Relaxed structures from a DFT study of these cases:
- methoxo(methyl)bis(methylcyclopentadienyl)hafnium adsorbed on a full inhibitor layer of acetic acid (bound by AcOH → C2H3O2* + ½ H2; 6.7 per nm²) on bare Cu(111)
- the reaction [C2H3O2]* + Hf(MeCp)2Me(OMe) → Me* + [C2H3O2]Hf(MeCp)2(OMe)* (Hf(MeCp)2Me(OMe) = methoxo(methyl)bis(methylcyclopentadienyl)hafnium) at a full inhibitor layer of acetic acid (bound by AcOH → C2H3O2* + ½ H2; 6.7 per nm²) on bare Cu(111)
- the reaction Hf(MeCp)2Me(OMe) → Hf(MeCp)2(OMe)* + Me* (Hf(MeCp)2Me(OMe) = methoxo(methyl)bis(methylcyclopentadienyl)hafnium) at a full inhibitor layer of acetic acid (bound by AcOH → C2H3O2* + ½ H2; 6.7 per nm²) on bare Cu(111)
- methoxo(methyl)bis(methylcyclopentadienyl)hafnium adsorbed on a full inhibitor layer of acetic acid (bound by AcOH → C2H3O2* + ½ H2; 6.7 per nm²), less one molecule per cell, on bare Cu(111)
- the reaction [C2H3O2]* + Hf(MeCp)2Me(OMe) → Me* + [C2H3O2]Hf(MeCp)2(OMe)* (Hf(MeCp)2Me(OMe) = methoxo(methyl)bis(methylcyclopentadienyl)hafnium) at a full inhibitor layer of acetic acid (bound by AcOH → C2H3O2* + ½ H2; 6.7 per nm²), less one molecule per cell, on bare Cu(111)
- the reaction Hf(MeCp)2Me(OMe) → Hf(MeCp)2(OMe)* + Me* (Hf(MeCp)2Me(OMe) = methoxo(methyl)bis(methylcyclopentadienyl)hafnium) at a full inhibitor layer of acetic acid (bound by AcOH → C2H3O2* + ½ H2; 6.7 per nm²), less one molecule per cell, on bare Cu(111)

They can include metastable forms and reference structures, such as a clean host or a free molecule. Learned potentials proposed many of the starting structures, and made any amorphous part.

A slab (C18Cu108H27O18), relaxed in r2SCAN+rVV10 with the first 54 atoms held:
171
Lattice="13.0813 0 0 -6.5407 11.3288 0 0 0 25" pbc="T T F"
Cu 2.907 0 6
Cu 7.267 0 6
Cu 11.628 0 6
Cu 0.727 1.259 6
Cu 5.087 1.259 6
Cu 9.448 1.259 6
Cu -1.454 2.518 6
Cu 2.907 2.518 6
Cu 7.267 2.518 6
Cu 0.727 3.776 6
Cu 5.087 3.776 6
Cu 9.448 3.776 6
Cu -1.454 5.035 6
Cu 2.907 5.035 6
Cu 7.267 5.035 6
Cu -3.634 6.294 6
Cu 0.727 6.294 6
Cu 5.087 6.294 6
Cu -1.454 7.553 6
Cu 2.907 7.553 6
Cu 7.267 7.553 6
Cu -3.634 8.811 6
Cu 0.727 8.811 6
Cu 5.087 8.811 6
Cu -5.814 10.07 6
Cu -1.453 10.07 6
Cu 2.907 10.07 6
Cu 1.454 0 8.056
Cu 5.814 0 8.056
Cu 10.174 0 8.056
Cu -0.727 1.259 8.056
Cu 3.634 1.259 8.056
Cu 7.994 1.259 8.056
Cu 1.454 2.518 8.056
Cu 5.814 2.518 8.056
Cu 10.174 2.518 8.056
Cu -0.727 3.776 8.056
Cu 3.634 3.776 8.056
Cu 7.994 3.776 8.056
Cu -2.907 5.035 8.056
Cu 1.454 5.035 8.056
Cu 5.814 5.035 8.056
Cu -0.727 6.294 8.056
Cu 3.634 6.294 8.056
Cu 7.994 6.294 8.056
Cu -2.907 7.553 8.056
Cu 1.454 7.553 8.056
Cu 5.814 7.553 8.056
Cu -5.087 8.811 8.056
Cu -0.727 8.811 8.056
Cu 3.634 8.811 8.056
Cu -2.907 10.07 8.056
Cu 1.454 10.07 8.056
Cu 5.814 10.07 8.056
Cu 10.887 1.222 10.118
Cu 2.163 1.26 10.089
Cu 6.542 1.262 10.081
Cu 0.017 2.504 10.129
Cu 4.341 2.509 10.142
Cu 8.727 2.494 10.085
Cu 6.515 3.757 10.076
Cu 10.889 3.759 10.084
Cu 0.025 5.024 10.131
Cu 4.33 5.016 10.142
Cu 8.723 5.022 10.09
Cu -2.192 6.294 10.116
Cu 6.508 6.277 10.061
Cu -4.348 7.531 10.088
Cu 4.337 7.526 10.136
Cu 2.154 8.772 10.09
Cu 6.534 8.793 10.059
Cu -4.383 10.035 10.092
Cu -0.017 10.045 10.131
Cu 4.359 10.05 10.079
Cu -2.172 11.311 10.08
Cu 2.156 11.326 10.101
Cu 6.524 11.323 10.122
Cu 2.174 3.751 10.163
Cu 2.166 6.278 10.18
Cu -0.008 7.538 10.158
Cu -2.189 8.797 10.158
Cu 7.248 5.042 12.029
Cu 7.261 7.502 12.022
Cu 2.901 10.065 12.021
Cu -3.642 11.284 12.011
Cu 7.272 0.019 12.116
Cu 5.12 1.239 12.093
Cu 11.614 2.503 12.079
Cu 7.301 2.557 12.075
Cu 9.481 3.757 12.125
Cu -1.479 4.989 12.073
Cu 5.096 8.791 12.078
Cu 7.25 10.028 12.111
Cu 11.573 0.002 12.184
Cu 0.704 1.211 12.175
Cu 9.449 1.223 12.183
Cu 2.924 2.436 12.2
Cu 0.683 3.733 12.217
Cu 5.109 3.744 12.172
Cu 2.89 4.997 12.192
Cu 0.691 6.287 12.231
Cu 5.103 6.274 12.162
Cu 9.414 6.25 12.171
Cu -1.487 7.511 12.179
Cu 2.919 7.561 12.199
Cu -3.692 8.79 12.173
Cu 0.728 8.839 12.176
Cu -1.514 10.041 12.187
O 6.273 0.801 13.805
O 8.342 3.355 13.807
O 6.202 9.185 13.767
O 1.127 0.674 14.052
O 3.096 1.751 14.101
O 5.442 3.874 14.109
O 2.785 4.837 14.127
O 5.501 6.123 14.078
O 8.886 6.423 14.075
O -1.491 7.405 14.134
O 3.088 8.155 14.099
O -4.033 8.666 14.115
O 1.164 9.315 14.081
O 9.238 1.343 14.193
O 0.845 3.707 14.178
O 0.55 6.5 14.206
O -1.583 10.36 14.174
O 4.955 10.993 14.176
C 2.189 1.045 14.628
C 8.736 2.414 14.589
C 5.641 10.028 14.562
C -0.868 11.296 14.579
C 1.826 4.282 14.726
C 5.489 5.003 14.666
C -0.481 6.975 14.748
C -4.145 7.541 14.669
C 2.201 8.86 14.651
C 5.878 0.187 16.047
C 2.397 0.555 16.035
C 5.86 9.778 16.021
H -3.83 10.838 15.959
C 8.567 2.672 16.056
C 2.407 9.25 16.089
H 2.879 10.238 16.088
C 1.894 4.273 16.229
C 5.584 5.04 16.168
C -4.279 7.505 16.167
H 6.934 9.78 16.206
H 6.947 0.138 16.254
H 5.54 1.194 16.297
H 7.502 2.778 16.264
H 9.042 3.624 16.301
C -0.538 7.01 16.254
H 5.487 8.78 16.26
H 6.629 5.21 16.441
H 7.739 7.435 16.412
H 3.173 1.123 16.541
H 2.636 3.529 16.528
H 1.462 0.599 16.59
H 5.252 4.099 16.602
H 2.238 5.244 16.584
H 4.991 5.87 16.552
H -1.086 6.128 16.595
H -3.781 6.622 16.564
H -1.081 7.894 16.584
H -3.873 8.409 16.617
H 3.062 8.543 16.594
H 1.451 9.328 16.604
H 5.367 10.531 16.63
H -1.199 10.776 16.637
H 8.993 1.868 16.65
H 0.932 4.017 16.666
H 0.461 6.98 16.684

A slab (C32Cu108H47HfO19), relaxed in r2SCAN+rVV10 with the first 54 atoms held:
207
Lattice="13.0813 0 0 -6.5407 11.3288 0 0 0 30" pbc="T T F"
Cu 2.907 0 6
Cu 7.267 0 6
Cu 11.628 0 6
Cu 0.727 1.259 6
Cu 5.087 1.259 6
Cu 9.448 1.259 6
Cu -1.454 2.518 6
Cu 2.907 2.518 6
Cu 7.267 2.518 6
Cu 0.727 3.776 6
Cu 5.087 3.776 6
Cu 9.448 3.776 6
Cu -1.454 5.035 6
Cu 2.907 5.035 6
Cu 7.267 5.035 6
Cu -3.634 6.294 6
Cu 0.727 6.294 6
Cu 5.087 6.294 6
Cu -1.454 7.553 6
Cu 2.907 7.553 6
Cu 7.267 7.553 6
Cu -3.634 8.811 6
Cu 0.727 8.811 6
Cu 5.087 8.811 6
Cu -5.814 10.07 6
Cu -1.453 10.07 6
Cu 2.907 10.07 6
Cu 1.454 0 8.056
Cu 5.814 0 8.056
Cu 10.174 0 8.056
Cu -0.727 1.259 8.056
Cu 3.634 1.259 8.056
Cu 7.994 1.259 8.056
Cu 1.454 2.518 8.056
Cu 5.814 2.518 8.056
Cu 10.174 2.518 8.056
Cu -0.727 3.776 8.056
Cu 3.634 3.776 8.056
Cu 7.994 3.776 8.056
Cu -2.907 5.035 8.056
Cu 1.454 5.035 8.056
Cu 5.814 5.035 8.056
Cu -0.727 6.294 8.056
Cu 3.634 6.294 8.056
Cu 7.994 6.294 8.056
Cu -2.907 7.553 8.056
Cu 1.454 7.553 8.056
Cu 5.814 7.553 8.056
Cu -5.087 8.811 8.056
Cu -0.727 8.811 8.056
Cu 3.634 8.811 8.056
Cu -2.907 10.07 8.056
Cu 1.454 10.07 8.056
Cu 5.814 10.07 8.056
Cu 8.694 0.002 10.098
Cu 2.16 1.26 10.088
Cu 6.538 1.255 10.077
Cu 8.743 2.503 10.087
Cu 6.506 3.76 10.065
Cu 10.899 3.756 10.079
Cu 4.336 5.016 10.135
Cu 8.733 5.008 10.097
Cu -2.18 6.273 10.133
Cu 6.51 6.279 10.054
Cu 4.335 7.528 10.13
Cu 8.735 7.524 10.082
Cu -2.195 8.788 10.143
Cu 2.153 8.773 10.092
Cu 6.531 8.795 10.054
Cu -4.383 10.034 10.091
Cu -0.018 10.04 10.131
Cu 4.357 10.061 10.076
Cu -2.173 11.313 10.076
Cu 6.521 11.327 10.123
Cu 10.896 1.242 10.154
Cu 0.002 2.507 10.159
Cu 4.346 2.504 10.154
Cu 2.174 3.751 10.155
Cu 0.013 5.019 10.15
Cu 2.166 6.279 10.165
Cu -0.008 7.539 10.157
Cu 7.288 2.551 12.024
Cu 7.251 5.041 12.018
Cu 7.251 7.51 12.013
Cu 2.898 10.067 12.017
Cu -3.642 11.28 12.005
Cu 7.254 0.006 12.122
Cu 5.129 1.229 12.118
Cu -1.477 4.966 12.137
Cu 5.085 8.802 12.066
Cu 7.249 10.037 12.1
Cu 11.565 0.009 12.206
Cu 0.703 1.209 12.178
Cu 9.421 1.204 12.19
Cu 2.933 2.425 12.199
Cu 11.604 2.522 12.168
Cu 0.753 3.724 12.229
Cu 5.103 3.748 12.184
Cu 9.485 3.751 12.162
Cu 2.908 5.013 12.166
Cu 0.7 6.289 12.208
Cu 5.111 6.281 12.151
Cu 9.392 6.263 12.155
Cu -1.489 7.505 12.167
Cu 2.917 7.566 12.194
Cu -3.702 8.783 12.169
Cu 0.73 8.841 12.189
Cu -1.523 10.027 12.153
O 6.211 9.203 13.733
O 8.03 3.186 13.804
O 6.187 0.739 13.887
C -1.984 3.846 13.863
O 1.094 0.719 14.079
O 3.109 1.711 14.093
O 5.364 3.908 14.137
O 2.838 4.943 14.105
O 5.556 6.15 14.066
O 8.948 6.368 14.093
O -1.477 7.419 14.132
O 3.098 8.163 14.098
O -4.06 8.617 14.115
O 1.147 9.279 14.126
O -1.654 10.266 14.129
O 9.103 1.267 14.214
H -1.64 2.872 14.244
O 0.977 3.699 14.216
H -1.249 4.571 14.237
O 0.545 6.468 14.185
O 4.967 10.99 14.23
H 10.135 4.087 14.318
C 2.198 1.009 14.62
C 8.418 2.248 14.58
C 5.66 10.013 14.57
C -0.941 11.178 14.595
C 1.931 4.346 14.734
C 5.484 5.04 14.67
C -0.462 6.987 14.733
C -4.109 7.493 14.675
C 2.214 8.861 14.664
H -3.64 10.744 15.775
C 2.47 0.404 15.969
C 8.044 2.424 16.019
C 5.91 9.681 16.008
H 10.516 1.616 16.112
H -0.066 2.516 16.088
H 6.983 2.662 16.069
C 2.474 9.282 16.089
H 2.928 10.278 16.051
C -0.734 11.252 16.08
C 2.019 4.38 16.237
C 5.602 5.098 16.173
C -0.471 7.055 16.238
C -4.166 7.458 16.181
H 5.537 8.67 16.188
H 6.99 9.658 16.16
H 0.331 11.135 16.273
H 5.507 0.907 16.443
H 8.604 3.278 16.409
H 6.665 5.126 16.428
H 1.546 0.281 16.528
H 3.19 0.997 16.53
H 5.136 6.009 16.548
H -3.491 6.682 16.541
H 7.899 7.2 16.488
H 8.277 1.538 16.606
H 2.5 3.455 16.571
H 5.154 4.219 16.633
H 2.628 5.224 16.556
H -0.944 6.144 16.622
H 0.547 7.091 16.621
H -1.049 7.916 16.572
H -3.895 8.423 16.608
H 3.167 8.599 16.574
H 1.541 9.345 16.648
H -1.295 10.472 16.589
H 1.029 4.431 16.685
H 5.443 10.396 16.68
C -0.544 2.028 16.929
C 11.192 1.585 16.953
H 8.783 4.98 17.876
C 10.958 0.977 18.21
C 0.044 1.702 18.169
H 10.034 0.521 18.536
H 1.052 1.945 18.475
H -2.106 6.856 18.629
Hf -1.686 3.372 18.695
H 0.918 6.278 18.732
H 8.391 2.477 18.786
C 9.227 4.545 18.759
O -0.22 4.589 18.924
C 12.146 1.073 18.996
C 8.988 3.237 19.265
H 1.792 4.831 19.266
C 0.844 5.376 19.348
C -2.568 6.651 19.596
C 10.043 5.238 19.703
H -3.404 7.346 19.711
H 6.197 10.733 20.196
C 12.389 0.433 20.327
H 0.709 5.685 20.392
H -1.834 6.875 20.371
C 9.706 3.095 20.473
C 10.345 4.335 20.743
H 11.479 0.394 20.927
H 0.068 0.968 20.898
H 9.736 2.214 21.097
H -2.099 4.549 21.589

A slab (C32Cu108H47HfO19), relaxed in r2SCAN+rVV10 with the first 54 atoms held:
207
Lattice="13.0813 0 0 -6.5407 11.3288 0 0 0 30" pbc="T T F"
Cu 2.907 0 6
Cu 7.267 0 6
Cu 11.628 0 6
Cu 0.727 1.259 6
Cu 5.087 1.259 6
Cu 9.448 1.259 6
Cu -1.454 2.518 6
Cu 2.907 2.518 6
Cu 7.267 2.518 6
Cu 0.727 3.776 6
Cu 5.087 3.776 6
Cu 9.448 3.776 6
Cu -1.454 5.035 6
Cu 2.907 5.035 6
Cu 7.267 5.035 6
Cu -3.634 6.294 6
Cu 0.727 6.294 6
Cu 5.087 6.294 6
Cu -1.454 7.553 6
Cu 2.907 7.553 6
Cu 7.267 7.553 6
Cu -3.634 8.811 6
Cu 0.727 8.811 6
Cu 5.087 8.811 6
Cu -5.814 10.07 6
Cu -1.453 10.07 6
Cu 2.907 10.07 6
Cu 1.454 0 8.056
Cu 5.814 0 8.056
Cu 10.174 0 8.056
Cu -0.727 1.259 8.056
Cu 3.634 1.259 8.056
Cu 7.994 1.259 8.056
Cu 1.454 2.518 8.056
Cu 5.814 2.518 8.056
Cu 10.174 2.518 8.056
Cu -0.727 3.776 8.056
Cu 3.634 3.776 8.056
Cu 7.994 3.776 8.056
Cu -2.907 5.035 8.056
Cu 1.454 5.035 8.056
Cu 5.814 5.035 8.056
Cu -0.727 6.294 8.056
Cu 3.634 6.294 8.056
Cu 7.994 6.294 8.056
Cu -2.907 7.553 8.056
Cu 1.454 7.553 8.056
Cu 5.814 7.553 8.056
Cu -5.087 8.811 8.056
Cu -0.727 8.811 8.056
Cu 3.634 8.811 8.056
Cu -2.907 10.07 8.056
Cu 1.454 10.07 8.056
Cu 5.814 10.07 8.056
Cu 6.527 8.797 10.048
Cu 8.693 0.003 10.098
Cu 2.155 1.254 10.084
Cu 6.539 1.259 10.077
Cu 4.343 2.493 10.136
Cu 8.742 2.503 10.088
Cu 6.513 3.769 10.077
Cu 10.892 3.758 10.082
Cu 4.334 5.006 10.116
Cu 8.714 5.008 10.124
Cu -2.181 6.27 10.136
Cu 6.521 6.277 10.051
Cu -4.343 7.522 10.082
Cu 4.334 7.529 10.122
Cu -2.192 8.785 10.144
Cu 2.153 8.773 10.093
Cu -4.383 10.03 10.089
Cu -0.016 10.04 10.133
Cu 4.354 10.064 10.075
Cu -2.173 11.307 10.075
Cu 6.518 11.326 10.122
Cu 10.897 1.245 10.158
Cu -0.001 2.508 10.162
Cu 2.17 3.746 10.151
Cu 0.012 5.016 10.151
Cu 2.165 6.279 10.158
Cu -0.007 7.538 10.155
Cu 7.29 2.558 12.03
Cu 7.255 7.535 11.999
Cu 2.895 10.072 12.018
Cu -3.642 11.273 12.004
Cu 7.258 0.01 12.124
Cu 5.128 1.214 12.109
Cu -1.473 4.965 12.14
Cu 2.919 5.013 12.148
Cu 7.227 5.069 12.086
Cu 5.088 6.281 12.106
Cu 5.081 8.801 12.064
Cu 7.245 10.037 12.097
Cu 11.562 0.004 12.208
Cu 0.697 1.205 12.177
Cu 9.425 1.213 12.188
Cu 2.922 2.415 12.183
Cu 11.605 2.528 12.175
Cu 0.764 3.726 12.235
Cu 5.081 3.705 12.156
Cu 9.48 3.757 12.166
Cu 0.707 6.287 12.2
Cu 9.4 6.269 12.16
Cu -1.478 7.508 12.171
Cu 2.925 7.566 12.196
Cu -3.698 8.786 12.171
Cu 0.739 8.839 12.188
Cu -1.516 10.023 12.157
O 6.198 9.175 13.743
O 8.032 3.191 13.821
O 6.216 0.731 13.881
C -1.941 3.843 13.872
O 6.019 5.854 13.864
O 1.069 0.739 14.089
O 3.117 1.664 14.06
O 2.893 4.982 14.088
O 9.052 6.365 14.108
O -1.431 7.448 14.139
O 3.124 8.118 14.12
O -4.046 8.615 14.116
O 1.191 9.265 14.12
O -1.636 10.268 14.135
O 9.126 1.28 14.213
O 1.045 3.715 14.219
O 5.303 3.751 14.152
H -1.224 4.586 14.245
O 0.57 6.455 14.174
O 4.977 10.98 14.234
H -1.569 2.877 14.252
H 10.173 4.06 14.327
C 2.189 1.001 14.609
C 8.439 2.254 14.589
C 5.651 4.864 14.59
C 5.67 10.003 14.576
C -0.923 11.183 14.595
C 1.996 4.373 14.725
C -0.42 6.997 14.73
C -4.041 7.491 14.682
C 2.257 8.853 14.665
H -3.646 10.748 15.778
C 2.465 0.409 15.963
H 10.624 1.623 16.046
C 8.089 2.424 16.036
C 5.95 9.697 16.016
H 2.981 10.326 15.982
H 7.03 2.665 16.11
C 5.677 5.112 16.072
C 2.529 9.332 16.069
H 7.033 9.663 16.141
C -0.731 11.279 16.081
C 2.111 4.399 16.226
C -0.406 7.068 16.235
C -4.078 7.47 16.189
H 5.571 8.695 16.23
H 0.081 2.356 16.326
H 5.111 6.022 16.28
H 0.332 11.16 16.288
H 5.51 0.94 16.424
H 8.661 3.273 16.419
H 6.712 5.283 16.377
H 1.542 0.293 16.524
H 3.186 1.009 16.514
H 2.719 3.538 16.523
H 2.625 5.305 16.545
H 7.973 7.298 16.512
H 8.33 1.535 16.613
H 5.259 4.273 16.624
H -0.843 6.143 16.627
H -3.459 6.65 16.554
H 0.618 7.133 16.599
H -0.999 7.914 16.581
H -3.733 8.417 16.601
H 3.226 8.673 16.581
H 1.601 9.42 16.632
H -1.301 10.509 16.595
H 1.136 4.322 16.704
H 5.507 10.429 16.685
C 11.191 1.555 16.963
C -0.517 1.895 17.103
H 8.717 4.974 17.879
C 10.769 0.966 18.178
H 9.784 0.579 18.391
C -0.087 1.535 18.399
H 1.824 2.498 18.453
H -1.932 6.786 18.645
Hf -1.782 3.324 18.714
H 0.873 6.171 18.713
C 9.171 4.559 18.767
H 1.853 0.796 18.915
H 8.286 2.514 18.883
O -0.249 4.472 18.904
C 1.274 1.721 18.983
C 11.866 0.998 19.089
C 8.912 3.274 19.322
C 0.662 5.377 19.436
H -3.426 7.355 19.376
C -2.585 6.672 19.513
H 1.608 4.876 19.672
C 10.013 5.269 19.674
H 1.218 1.999 20.038
H 11.879 0.59 20.09
H 0.276 5.84 20.353
H -2.028 6.993 20.394
C 9.643 3.161 20.527
C 10.312 4.396 20.741
H 9.661 2.305 21.184
H -2.121 4.628 21.575

A slab (C32Cu108H47HfO19, net moment 0.9 μB), relaxed in r2SCAN+rVV10 with the first 54 atoms held:
207
Lattice="13.0813 0 0 -6.5407 11.3288 0 0 0 30" pbc="T T F"
Cu 2.907 0 6
Cu 7.267 0 6
Cu 11.628 0 6
Cu 0.727 1.259 6
Cu 5.087 1.259 6
Cu 9.448 1.259 6
Cu -1.454 2.518 6
Cu 2.907 2.518 6
Cu 7.267 2.518 6
Cu 0.727 3.776 6
Cu 5.087 3.776 6
Cu 9.448 3.776 6
Cu -1.454 5.035 6
Cu 2.907 5.035 6
Cu 7.267 5.035 6
Cu -3.634 6.294 6
Cu 0.727 6.294 6
Cu 5.087 6.294 6
Cu -1.454 7.553 6
Cu 2.907 7.553 6
Cu 7.267 7.553 6
Cu -3.634 8.811 6
Cu 0.727 8.811 6
Cu 5.087 8.811 6
Cu -5.814 10.07 6
Cu -1.453 10.07 6
Cu 2.907 10.07 6
Cu 1.454 0 8.056
Cu 5.814 0 8.056
Cu 10.174 0 8.056
Cu -0.727 1.259 8.056
Cu 3.634 1.259 8.056
Cu 7.994 1.259 8.056
Cu 1.454 2.518 8.056
Cu 5.814 2.518 8.056
Cu 10.174 2.518 8.056
Cu -0.727 3.776 8.056
Cu 3.634 3.776 8.056
Cu 7.994 3.776 8.056
Cu -2.907 5.035 8.056
Cu 1.454 5.035 8.056
Cu 5.814 5.035 8.056
Cu -0.727 6.294 8.056
Cu 3.634 6.294 8.056
Cu 7.994 6.294 8.056
Cu -2.907 7.553 8.056
Cu 1.454 7.553 8.056
Cu 5.814 7.553 8.056
Cu -5.087 8.811 8.056
Cu -0.727 8.811 8.056
Cu 3.634 8.811 8.056
Cu -2.907 10.07 8.056
Cu 1.454 10.07 8.056
Cu 5.814 10.07 8.056
Cu 8.694 0.001 10.099
Cu 2.16 1.26 10.087
Cu 6.537 1.255 10.076
Cu 8.743 2.502 10.087
Cu 6.507 3.76 10.066
Cu 10.897 3.755 10.081
Cu 0.013 5.018 10.15
Cu 4.336 5.016 10.134
Cu 8.731 5.007 10.097
Cu -2.18 6.272 10.132
Cu 6.511 6.278 10.055
Cu 4.335 7.528 10.13
Cu 8.734 7.524 10.082
Cu -2.195 8.787 10.143
Cu 2.152 8.773 10.092
Cu 6.531 8.795 10.055
Cu -4.383 10.034 10.092
Cu -0.018 10.04 10.131
Cu 4.356 10.06 10.075
Cu -2.174 11.312 10.077
Cu 6.521 11.326 10.122
Cu 10.896 1.242 10.154
Cu 0.002 2.507 10.159
Cu 4.346 2.504 10.152
Cu 2.174 3.751 10.155
Cu 2.166 6.279 10.165
Cu -0.008 7.538 10.157
Cu 7.287 2.549 12.024
Cu 7.251 5.041 12.022
Cu 7.252 7.51 12.016
Cu 2.897 10.066 12.018
Cu -3.642 11.28 12.007
Cu 7.254 0.006 12.124
Cu 5.127 1.229 12.116
Cu -1.476 4.966 12.136
Cu 5.112 6.282 12.148
Cu 5.085 8.802 12.067
Cu 7.25 10.036 12.102
Cu 11.565 0.007 12.201
Cu 0.704 1.209 12.175
Cu 9.42 1.203 12.19
Cu 2.933 2.427 12.197
Cu 11.605 2.523 12.172
Cu 0.755 3.725 12.228
Cu 5.104 3.748 12.183
Cu 9.485 3.75 12.165
Cu 2.91 5.014 12.166
Cu 0.7 6.29 12.209
Cu 9.394 6.262 12.151
Cu -1.489 7.505 12.167
Cu 2.918 7.566 12.194
Cu -3.702 8.783 12.17
Cu 0.729 8.84 12.188
Cu -1.524 10.026 12.155
O 6.211 9.205 13.73
O 8.042 3.196 13.794
O 6.19 0.739 13.874
C -1.974 3.847 13.857
O 1.103 0.711 14.068
O 3.114 1.711 14.085
O 5.368 3.907 14.133
O 2.842 4.949 14.103
O 5.566 6.147 14.056
O 8.945 6.364 14.081
O -1.478 7.417 14.128
O 3.103 8.17 14.092
O -4.061 8.612 14.111
O 1.157 9.292 14.115
O -1.651 10.269 14.13
O 9.102 1.272 14.207
H -1.633 2.872 14.243
O 0.984 3.701 14.208
H -1.237 4.568 14.231
O 0.547 6.475 14.182
O 4.969 10.996 14.217
H 10.148 4.091 14.317
C 2.202 1.012 14.615
C 8.428 2.259 14.576
C 5.664 10.022 14.565
C -0.94 11.184 14.591
C 1.932 4.352 14.731
C 5.489 5.039 14.665
C -0.462 6.99 14.732
C -4.108 7.486 14.67
C 2.221 8.873 14.658
H -3.668 10.754 15.798
C 2.464 0.425 15.973
C 8.066 2.444 16.016
C 5.92 9.706 16.004
H 2.939 10.289 16.042
H -0.068 2.524 16.145
H 7.01 2.704 16.073
C 2.48 9.295 16.08
H 7.001 9.677 16.15
C -0.733 11.274 16.073
H 10.521 1.617 16.152
C 2.011 4.391 16.234
C 5.6 5.104 16.167
C -0.47 7.061 16.235
C -4.163 7.447 16.174
H 5.543 8.7 16.199
H 0.332 11.153 16.268
H 5.516 0.936 16.424
H 8.648 3.285 16.402
H 6.66 5.154 16.427
H 1.538 0.334 16.535
H 3.196 1.015 16.522
H 5.115 6.007 16.536
H -3.533 6.634 16.535
H 7.889 7.246 16.48
H 8.286 1.556 16.602
H 2.489 3.468 16.575
H 5.166 4.219 16.629
H 2.617 5.237 16.554
H -0.927 6.145 16.627
H 0.548 7.115 16.615
H -1.059 7.915 16.568
H -3.842 8.395 16.603
H 3.169 8.61 16.569
H 1.547 9.364 16.638
H -1.297 10.504 16.592
H 1.018 4.442 16.678
H 5.463 10.433 16.67
C 11.192 1.584 16.995
C -0.546 2.028 16.979
H 8.731 4.965 17.927
C 10.954 0.97 18.249
C 0.035 1.701 18.222
H 1.04 1.946 18.537
H 10.028 0.513 18.571
Hf -1.715 3.376 18.748
H -2.17 6.846 18.656
H 8.349 2.465 18.848
C 9.177 4.536 18.812
H 0.848 6.344 18.765
O -0.265 4.632 18.916
C 12.138 1.061 19.037
C 8.944 3.23 19.321
H 1.744 4.895 19.257
C 0.787 5.423 19.355
C -2.621 6.649 19.63
C 9.993 5.235 19.748
H -3.454 7.346 19.753
H 6.201 10.732 20.25
C 12.373 0.426 20.371
H 0.656 5.703 20.408
H -1.876 6.876 20.393
C 9.659 3.097 20.531
C 10.296 4.339 20.795
H 11.454 0.374 20.957
H 0.033 0.977 20.952
H 9.694 2.22 21.159
H -2.151 4.559 21.642
